Relaxed structures from a DFT study of the Σ25 (430)[001] symmetric tilt grain boundary in diamond-cubic Si

They can include metastable forms and reference structures, such as a clean host or a free molecule. Learned potentials proposed many of the starting structures, and made any amorphous part.

One form of the boundary (Si112), relaxed in r2SCAN:
112
Lattice="5.4442 0 0 -2.7221 13.6106 0 0 0 30.4539" pbc="T T T"
Si -1.934 13.366 0.316
Si 2.164 1.615 0.764
Si 0.766 3.502 0.989
Si 2.142 5.402 1.143
Si 0.803 7.332 1.297
Si 2.16 9.264 1.456
Si 0.863 11.21 1.676
Si 2.159 13.115 2.251
Si 3.488 1.361 2.756
Si -0.563 3.244 2.955
Si 3.453 5.131 3.082
Si -0.627 7.051 3.14
Si 3.55 9.013 3.305
Si -0.52 10.953 3.487
Si -1.81 12.831 4.093
Si 2.187 1.087 4.822
Si 0.703 2.967 4.984
Si 2.069 4.899 5.015
Si 0.679 6.776 5.038
Si 2.073 8.612 5.056
Si 0.891 10.561 5.26
Si 2.722 11.892 5.997
Si -0.891 10.561 6.735
Si 3.371 8.612 6.938
Si 4.742 2.967 7.01
Si 3.375 4.899 6.98
Si -0.679 6.776 6.957
Si 3.257 1.087 7.173
Si 1.81 12.831 7.901
Si 0.52 10.953 8.507
Si 1.895 9.013 8.689
Si 1.992 5.131 8.913
Si 0.627 7.051 8.855
Si 0.563 3.244 9.04
Si 1.956 1.361 9.238
Si -2.159 13.115 9.744
Si -0.863 11.21 10.318
Si 3.285 9.264 10.538
Si -0.803 7.332 10.698
Si 3.302 5.402 10.852
Si 4.678 3.502 11.005
Si 3.28 1.615 11.231
Si 1.934 13.366 11.679
Si 0.573 11.484 12.143
Si 1.904 9.547 12.403
Si 0.56 7.621 12.587
Si 1.919 5.7 12.741
Si 0.569 3.777 12.935
Si 1.937 1.871 13.174
Si 0.565 0 13.611
Si -0.785 11.739 14.047
Si 3.292 9.834 14.286
Si -0.803 7.911 14.481
Si 3.282 5.989 14.634
Si 4.627 4.063 14.818
Si 3.295 2.126 15.079
Si 4.656 0.245 15.543
Si 0.558 11.996 15.991
Si 1.956 10.108 16.216
Si 0.58 8.208 16.37
Si 1.919 6.278 16.524
Si 0.562 4.347 16.683
Si 1.86 2.4 16.903
Si 0.563 0.495 17.478
Si -0.766 12.25 17.983
Si 3.285 10.366 18.182
Si -0.73 8.479 18.308
Si 3.349 6.559 18.367
Si -0.828 4.598 18.532
Si 3.242 2.657 18.714
Si 4.532 0.779 19.32
Si 0.535 12.524 20.049
Si 0.653 8.711 20.242
Si 2.02 10.644 20.211
Si 0.649 4.998 20.283
Si 2.043 6.834 20.265
Si 1.831 3.049 20.487
Si 0 1.719 21.224
Si 3.613 3.049 21.962
Si -0.649 4.998 22.165
Si 3.401 6.834 22.184
Si -0.653 8.711 22.207
Si -2.02 10.644 22.237
Si -0.535 12.524 22.4
Si 0.912 0.779 23.128
Si 2.202 2.657 23.734
Si 0.828 4.598 23.916
Si 2.095 6.559 24.082
Si 0.73 8.479 24.14
Si 2.159 10.366 24.267
Si 0.766 12.25 24.465
Si 4.881 0.495 24.971
Si 3.585 2.4 25.545
Si -0.562 4.347 25.765
Si 3.525 6.278 25.925
Si -0.58 8.208 26.078
Si -1.956 10.108 26.232
Si -0.558 11.996 26.458
Si 0.789 0.245 26.906
Si 2.149 2.126 27.37
Si 0.818 4.063 27.63
Si 2.162 5.989 27.814
Si 0.803 7.911 27.968
Si 2.153 9.834 28.162
Si 0.785 11.739 28.401
Si 4.879 0 28.838
Si 3.507 1.871 29.274
Si -0.569 3.777 29.513
Si 3.525 5.7 29.708
Si -0.56 7.621 29.861
Si -1.904 9.547 30.045
Si -0.573 11.484 30.306

One form of the boundary (Si224), relaxed in r2SCAN:
224
Lattice="10.8885 0 0 2.7221 13.6106 0 0 0 30.5232" pbc="T T T"
Si 11.546 6.798 0.018
Si 4.724 8.714 0.236
Si 10.18 8.678 0.435
Si 6.104 10.586 0.639
Si 11.521 10.603 0.671
Si 4.755 12.506 0.857
Si 10.161 12.519 0.851
Si 3.361 0.831 1.047
Si 8.825 0.805 1.014
Si 7.473 2.721 1.21
Si 2.007 2.751 1.241
Si 3.375 4.67 1.459
Si 8.783 4.624 1.649
Si 2.002 6.539 1.932
Si 7.46 6.563 1.906
Si 3.378 8.454 2.158
Si 8.84 8.423 2.374
Si 7.466 10.327 2.576
Si 12.889 10.322 2.568
Si 3.4 12.204 2.758
Si 8.788 12.26 2.757
Si 10.2 0.503 2.901
Si 4.7 0.566 2.952
Si 0.61 2.455 3.116
Si 6.109 2.453 3.07
Si 4.815 4.396 3.285
Si 10.13 4.324 3.563
Si 11.446 6.233 3.821
Si 6.119 6.32 3.811
Si 4.768 8.246 4.046
Si 10.17 8.16 4.365
Si 6.171 10.065 4.55
Si 11.534 10.087 4.521
Si 4.748 11.947 4.691
Si 10.135 11.968 4.67
Si 8.837 0.237 4.786
Si 3.306 0.305 4.842
Si 7.522 2.18 4.901
Si 1.935 2.247 5.008
Si 3.396 4.101 5.064
Si 8.768 4.105 5.499
Si 2.063 5.963 5.555
Si 7.527 6.08 5.741
Si 3.226 7.991 5.769
Si 8.925 7.877 6.456
Si 12.842 9.844 6.498
Si 7.452 9.755 6.619
Si 3.427 11.694 6.635
Si 8.828 11.691 6.646
Si 6.143 1.797 6.684
Si 7.451 13.583 6.67
Si 12.933 13.58 6.671
Si 4.861 3.682 6.792
Si 0.484 1.969 6.86
Si 5.975 5.619 7.372
Si 9.527 3.333 7.627
Si 4.083 7 7.625
Si 2.191 5.62 7.876
Si 7.682 1.966 8.389
Si 3.306 3.682 8.454
Si 2.023 1.8 8.567
Si 11.601 9.767 8.628
Si 4.76 11.69 8.618
Si 10.205 11.694 8.601
Si 6.148 13.579 8.591
Si 11.577 13.583 8.568
Si 10.132 7.883 8.793
Si 6.214 9.83 8.755
Si 11.527 6.083 9.507
Si 4.939 7.982 9.486
Si 6.106 5.957 9.696
Si 10.286 4.108 9.753
Si 6.228 2.242 10.24
Si 4.77 4.097 10.183
Si 4.867 0.291 10.412
Si 0.648 2.185 10.351
Si 10.211 0.25 10.461
Si 3.421 11.952 10.559
Si 8.918 11.962 10.582
Si 7.518 10.086 10.732
Si 12.888 10.065 10.698
Si 8.888 8.163 10.884
Si 3.394 8.242 11.205
Si 7.612 6.235 11.429
Si 2.043 6.316 11.438
Si 8.927 4.325 11.69
Si 3.35 4.394 11.962
Si 7.55 2.462 12.131
Si 2.063 2.446 12.183
Si 3.458 0.545 12.295
Si 8.863 0.524 12.352
Si 4.799 12.235 12.467
Si 10.234 12.228 12.52
Si 6.163 10.329 12.681
Si 11.594 10.319 12.675
Si 10.216 8.418 12.878
Si 4.787 8.457 13.09
Si 6.166 6.544 13.315
Si 11.593 6.557 13.346
Si 10.277 4.616 13.606
Si 4.786 4.678 13.786
Si 6.144 2.755 13.999
Si 0.709 2.717 14.05
Si 4.805 0.822 14.206
Si 10.231 0.813 14.234
Si 3.432 12.514 14.379
Si 8.874 12.51 14.414
Si 7.515 10.599 14.591
Si 12.969 10.588 14.599
Si 8.873 8.681 14.815
Si 3.445 8.709 15.014
Si 7.51 6.797 15.231
Si 2.064 6.813 15.28
Si 8.887 4.897 15.497
Si 3.431 4.933 15.697
Si 2.09 3.008 15.933
Si 7.506 3.024 15.901
Si 3.45 1.092 16.112
Si 8.856 1.104 16.119
Si 4.786 12.806 16.276
Si 10.25 12.779 16.308
Si 6.138 10.889 16.471
Si 11.604 10.859 16.502
Si 10.236 8.94 16.721
Si 4.828 8.986 16.91
Si 6.151 7.048 17.167
Si 11.608 7.071 17.194
Si 10.232 5.157 17.419
Si 4.77 5.188 17.635
Si 0.722 3.289 17.83
Si 6.145 3.284 17.837
Si 4.822 1.351 18.019
Si 10.211 1.407 18.02
Si 8.91 13.044 18.214
Si 3.411 13.108 18.163
Si 7.501 11.158 18.331
Si 13.001 11.155 18.378
Si 8.796 9.214 18.546
Si 3.481 9.287 18.825
Si 7.491 7.291 19.073
Si 2.164 7.378 19.082
Si 8.842 5.364 19.307
Si 3.441 5.451 19.627
Si 2.076 3.524 19.782
Si 7.44 3.546 19.811
Si 3.476 1.643 19.931
Si 8.863 1.663 19.952
Si 4.773 13.373 20.047
Si 10.304 13.306 20.104
Si 6.089 11.431 20.163
Si 10.215 9.51 20.326
Si 11.676 11.363 20.27
Si 11.547 7.647 20.816
Si 4.842 9.505 20.76
Si 10.384 5.619 21.03
Si 6.084 7.531 21.003
Si 4.685 5.733 21.718
Si 0.768 3.767 21.76
Si 0.677 0.031 21.933
Si 6.159 0.027 21.932
Si 4.783 1.92 21.907
Si 10.184 1.917 21.897
Si 6.159 3.856 21.881
Si 7.468 11.814 21.946
Si 8.75 9.929 22.053
Si 13.127 11.642 22.122
Si 7.636 7.991 22.634
Si 9.527 6.611 22.886
Si 4.084 10.278 22.888
Si 11.42 7.99 23.138
Si 10.304 9.928 23.716
Si 5.929 11.644 23.651
Si 2.034 0.028 23.83
Si 11.587 11.811 23.829
Si 7.463 0.032 23.852
Si 3.405 1.917 23.862
Si 8.851 1.921 23.88
Si 2.01 3.844 23.889
Si 7.397 3.781 24.017
Si 3.478 5.727 24.054
Si 8.671 5.628 24.747
Si 2.084 7.528 24.769
Si 7.505 7.654 24.958
Si 3.324 9.503 25.014
Si 8.84 9.514 25.445
Si 7.383 11.369 25.501
Si 12.963 11.426 25.613
Si 8.744 13.319 25.673
Si 3.4 13.361 25.723
Si 4.692 1.648 25.843
Si 10.189 1.659 25.821
Si 0.723 3.545 25.96
Si 6.093 3.524 25.993
Si 4.722 5.447 26.146
Si 10.216 5.369 26.466
Si 11.568 7.294 26.7
Si 5.998 7.375 26.691
Si 4.684 9.286 26.951
Si 10.261 9.216 27.224
Si 6.06 11.148 27.393
Si 11.547 11.165 27.445
Si 4.747 13.086 27.613
Si 10.152 13.066 27.557
Si 8.812 1.376 27.728
Si 3.376 1.383 27.781
Si 2.017 3.292 27.937
Si 7.447 3.282 27.942
Si 3.395 5.192 28.14
Si 8.824 5.153 28.352
Si 2.018 7.053 28.608
Si 7.445 7.067 28.577
Si 3.334 8.995 28.868
Si 8.824 8.933 29.048
Si 7.466 10.855 29.261
Si 12.901 10.894 29.312
Si 3.379 12.798 29.496
Si 8.806 12.788 29.467
Si 10.179 1.096 29.641
Si 4.737 1.1 29.676
Si 0.641 3.022 29.861
Si 6.095 3.012 29.852
Si 4.738 4.93 30.077
Si 10.166 4.902 30.275
Si 6.1 6.814 30.493

One form of the boundary (Si108), relaxed in r2SCAN:
108
Lattice="5.4442 0 0 -2.7221 13.6106 0 0 0 29.4381" pbc="T T T"
Si 0.785 2.125 0.086
Si 2.153 4.019 0.469
Si 0.838 5.975 0.699
Si 2.155 7.926 0.9
Si 0.799 9.858 1.093
Si 2.163 11.753 1.408
Si 3.485 0 1.722
Si 4.885 1.857 2.035
Si 3.521 3.752 2.35
Si -0.567 5.685 2.543
Si 3.56 7.636 2.744
Si -0.569 9.592 2.974
Si -1.937 11.486 3.357
Si -0.548 13.34 3.734
Si 0.757 1.586 4.004
Si 2.143 3.468 4.234
Si 0.809 5.403 4.413
Si 2.155 7.349 4.578
Si 0.871 9.31 4.784
Si 2.169 11.225 5.31
Si 0.76 13.073 5.774
Si 4.886 1.327 5.999
Si 3.451 3.202 6.167
Si -0.63 5.126 6.24
Si 3.557 7.097 6.41
Si -0.518 9.047 6.584
Si -1.812 10.93 7.168
Si -0.534 12.794 7.879
Si 0.696 1.048 8.053
Si 2.071 2.972 8.099
Si 0.682 4.852 8.127
Si 2.07 6.696 8.145
Si 0.896 8.651 8.35
Si 2.722 9.993 9.081
Si -0.896 8.651 9.812
Si -0.682 4.852 10.035
Si 3.374 6.696 10.017
Si 4.748 1.048 10.109
Si 3.374 2.972 10.064
Si 0.534 12.794 10.283
Si 1.812 10.93 10.994
Si 0.518 9.047 11.578
Si 1.887 7.097 11.753
Si 0.63 5.126 11.922
Si 1.993 3.202 11.995
Si 0.558 1.327 12.163
Si -0.76 13.073 12.388
Si -2.169 11.225 12.852
Si -0.871 9.31 13.379
Si 3.289 7.349 13.584
Si -0.809 5.403 13.749
Si 3.301 3.468 13.929
Si 4.687 1.586 14.158
Si 0.548 13.34 14.428
Si 1.937 11.486 14.805
Si 0.569 9.592 15.188
Si 1.884 7.636 15.418
Si 0.567 5.685 15.619
Si 1.923 3.752 15.812
Si 0.559 1.857 16.127
Si 1.959 0 16.441
Si -2.163 11.753 16.754
Si -0.799 9.858 17.069
Si 3.289 7.926 17.262
Si -0.838 5.975 17.464
Si 3.291 4.019 17.693
Si 4.659 2.125 18.076
Si 3.27 0.27 18.453
Si 1.965 12.025 18.723
Si 0.579 10.142 18.953
Si 1.914 8.208 19.132
Si 0.567 6.261 19.297
Si 1.851 4.301 19.503
Si 0.553 2.386 20.029
Si 1.962 0.537 20.493
Si -2.164 12.283 20.718
Si -0.729 10.408 20.886
Si 3.352 8.485 20.959
Si -0.835 6.514 21.129
Si 3.24 4.564 21.303
Si 4.534 2.681 21.887
Si 3.256 0.816 22.598
Si 2.04 8.758 22.846
Si 0.652 10.638 22.818
Si 2.026 12.562 22.772
Si 0.652 6.915 22.864
Si 1.826 4.96 23.069
Si 0 3.617 23.8
Si 3.618 4.96 24.531
Si -0.652 6.915 24.736
Si 3.404 8.758 24.754
Si -0.652 10.638 24.783
Si -2.026 12.562 24.828
Si 2.188 0.816 25.002
Si 0.91 2.681 25.713
Si 2.204 4.564 26.297
Si 0.835 6.514 26.472
Si 2.092 8.485 26.642
Si 0.729 10.408 26.714
Si 2.164 12.283 26.882
Si 3.482 0.537 27.107
Si 4.891 2.386 27.571
Si 3.593 4.301 28.098
Si -0.567 6.261 28.303
Si 3.531 8.208 28.469
Si -0.579 10.142 28.648
Si -1.965 12.025 28.877
Si 2.174 0.27 29.147

The cleaved cell (Si112), relaxed in r2SCAN with forces of up to 0.12 eV/Å left:
112
Lattice="5.4442 0 0 -2.7221 13.6106 0 0 0 43.4539" pbc="T T F"
Si 0.534 6.749 6.955
Si 1.22 10.993 6.964
Si 0.365 2.8 7.384
Si 1.715 8.797 7.449
Si 1.552 4.844 7.846
Si 1.367 0.853 8.237
Si -2.381 12.274 8.218
Si -0.595 10.731 8.535
Si 3.544 8.767 8.828
Si -0.669 6.781 9.002
Si 3.375 4.898 9.265
Si 4.605 2.893 9.444
Si 3.199 0.983 9.753
Si 1.911 12.765 10.22
Si 0.588 10.873 10.543
Si 2.021 8.999 10.694
Si 0.645 7.082 10.931
Si 1.942 5.133 11.163
Si 0.532 3.219 11.38
Si 1.92 1.344 11.727
Si -2.142 13.062 12.088
Si -0.784 11.157 12.422
Si 3.313 9.249 12.651
Si -0.754 7.343 12.836
Si 3.318 5.423 13.078
Si 4.673 3.513 13.327
Si 3.315 1.607 13.613
Si 1.943 13.318 13.991
Si 0.583 11.427 14.324
Si 1.945 9.519 14.558
Si 0.575 7.615 14.773
Si 1.945 5.711 14.978
Si 0.596 3.787 15.223
Si 1.942 1.864 15.502
Si -2.134 13.579 15.896
Si -0.763 11.694 16.254
Si 3.302 9.804 16.483
Si -0.772 7.902 16.693
Si 3.306 5.99 16.879
Si -0.798 4.063 17.095
Si 3.323 2.117 17.373
Si 4.674 0.219 17.815
Si 0.575 11.962 18.216
Si 1.982 10.085 18.438
Si 0.596 8.197 18.603
Si 1.942 6.274 18.772
Si 0.588 4.342 18.952
Si 1.875 2.389 19.18
Si 0.583 0.474 19.743
Si -0.744 12.224 20.225
Si 3.303 10.345 20.422
Si 3.37 6.551 20.62
Si -0.706 8.467 20.555
Si -0.808 4.59 20.796
Si 3.266 2.646 20.979
Si 4.551 0.762 21.58
Si 0.555 12.503 22.303
Si 0.669 4.997 22.545
Si 2.068 6.826 22.523
Si 0.673 8.699 22.5
Si 2.043 10.626 22.465
Si 1.851 3.047 22.742
Si 0.024 1.71 23.473
Si 3.639 3.045 24.207
Si -0.626 4.994 24.431
Si 3.419 6.824 24.452
Si -0.632 8.697 24.475
Si -2.002 10.624 24.502
Si -0.514 12.5 24.659
Si 0.934 0.762 25.37
Si 2.223 2.647 25.971
Si 0.854 4.589 26.18
Si 2.119 6.551 26.357
Si 0.748 8.464 26.42
Si 2.184 10.341 26.547
Si 0.783 12.218 26.739
Si 4.9 0.473 27.203
Si 3.612 2.392 27.769
Si -0.546 4.343 28.024
Si 3.547 6.275 28.208
Si -0.548 8.196 28.379
Si -1.947 10.075 28.535
Si -0.541 11.954 28.747
Si 0.812 0.222 29.122
Si 2.156 2.122 29.565
Si 0.843 4.07 29.883
Si 2.189 5.988 30.108
Si 0.82 7.894 30.293
Si 2.201 9.804 30.511
Si 0.81 11.692 30.699
Si 2.168 13.581 31.024
Si 3.538 1.874 31.427
Si -0.579 3.792 31.747
Si 3.485 5.685 32.056
Si -0.548 7.601 32.217
Si -1.856 9.539 32.433
Si -0.471 11.445 32.675
Si -1.904 13.308 32.903
Si 2.149 1.587 33.281
Si 0.715 3.429 33.715
Si 2.096 5.366 33.98
Si 0.867 7.366 34.124
Si 2.284 9.231 34.373
Si 1.035 11.202 34.555
Si 2.362 13.144 34.913
Si 4.322 3.285 35.217
Si 3.31 1.085 35.272
Si -0.95 7.306 35.556
Si 3.317 5.257 36.021
Si -0.781 11.218 35.962
Si 3.449 9.193 36.447
Si -1.266 13.402 36.498

The cleaved cell (Si112), relaxed in r2SCAN with forces of up to 0.12 eV/Å left:
112
Lattice="5.4442 0 0 -2.7221 13.6106 0 0 0 43.4539" pbc="T T F"
Si 3.286 5.138 6.394
Si -1.512 9.408 6.423
Si 3.096 1.169 6.785
Si -1.013 7.205 6.89
Si 4.28 3.209 7.267
Si 0.322 10.677 7.702
Si 1.356 12.859 7.706
Si 2.119 9.139 7.99
Si 0.822 7.167 8.257
Si 2.046 5.17 8.407
Si 0.672 3.261 8.666
Si 1.903 1.245 8.861
Si -2.259 12.981 9.238
Si -0.822 11.158 9.712
Si 3.299 9.266 9.999
Si -0.711 7.39 10.114
Si 3.367 5.463 10.329
Si 4.659 3.501 10.549
Si 3.254 1.585 10.802
Si 1.923 13.34 11.225
Si 0.57 11.461 11.588
Si 1.931 9.554 11.877
Si 0.585 7.64 12.067
Si 1.956 5.724 12.22
Si 0.592 3.794 12.463
Si 1.942 1.875 12.735
Si -2.139 13.599 13.135
Si -0.772 11.719 13.52
Si 3.299 9.831 13.777
Si -0.788 7.913 13.965
Si 3.291 5.997 14.14
Si -0.802 4.079 14.339
Si 3.316 2.135 14.616
Si 4.667 0.239 15.058
Si 0.571 11.984 15.476
Si 1.972 10.103 15.716
Si 0.587 8.211 15.869
Si 1.933 6.286 16.034
Si 0.582 4.353 16.204
Si 1.873 2.402 16.43
Si 0.577 0.491 16.991
Si -0.751 12.242 17.482
Si 3.296 10.363 17.69
Si -0.714 8.482 17.818
Si 3.364 6.564 17.879
Si -0.818 4.599 18.046
Si 3.257 2.657 18.237
Si 4.548 0.775 18.835
Si 0.547 12.52 19.56
Si 2.036 10.644 19.728
Si 0.663 5.002 19.795
Si 2.058 6.836 19.778
Si 0.668 8.713 19.757
Si 1.841 3.051 20.004
Si 0.014 1.714 20.739
Si 3.63 3.05 21.471
Si -0.637 5.002 21.677
Si 3.413 6.835 21.701
Si -0.639 8.712 21.727
Si -2.006 10.643 21.758
Si -0.516 12.519 21.921
Si 0.925 0.772 22.642
Si 2.215 2.654 23.238
Si 0.845 4.597 23.423
Si 2.107 6.561 23.601
Si 0.743 8.48 23.668
Si 2.177 10.361 23.796
Si 0.78 12.239 24.001
Si 4.9 0.485 24.49
Si 3.603 2.397 25.042
Si -0.552 4.349 25.266
Si 3.542 6.284 25.443
Si -0.563 8.21 25.616
Si -1.949 10.101 25.774
Si -0.54 11.977 26.007
Si 0.808 0.231 26.426
Si 2.167 2.126 26.859
Si 0.842 4.071 27.119
Si 2.175 6 27.332
Si 0.811 7.911 27.52
Si 2.171 9.825 27.72
Si 0.789 11.716 27.972
Si 2.171 13.584 28.35
Si 3.544 1.869 28.74
Si -0.552 3.8 28.99
Si 3.544 5.719 29.223
Si -0.536 7.629 29.439
Si -1.892 9.547 29.616
Si -0.55 11.452 29.91
Si -1.946 13.332 30.291
Si 2.158 1.595 30.623
Si 0.821 3.514 30.891
Si 2.192 5.447 31.151
Si 0.838 7.368 31.347
Si 2.212 9.252 31.51
Si 0.847 11.163 31.788
Si 2.132 13.068 32.224
Si 3.37 1.313 32.618
Si -0.636 3.18 32.764
Si 3.714 5.242 33.018
Si -0.389 7.146 33.346
Si 3.549 9.003 33.407
Si -0.552 10.911 33.628
Si -1.983 12.728 34.131
Si 1.173 2.866 34.165
Si 1.898 5.095 34.412
Si 2.28 0.908 34.751
Si 0.814 6.897 35.432
Si 2.328 8.857 35.4
Si 0.422 10.388 35.68
Si 2.513 11.396 35.922
Si -1.58 9.843 37.06
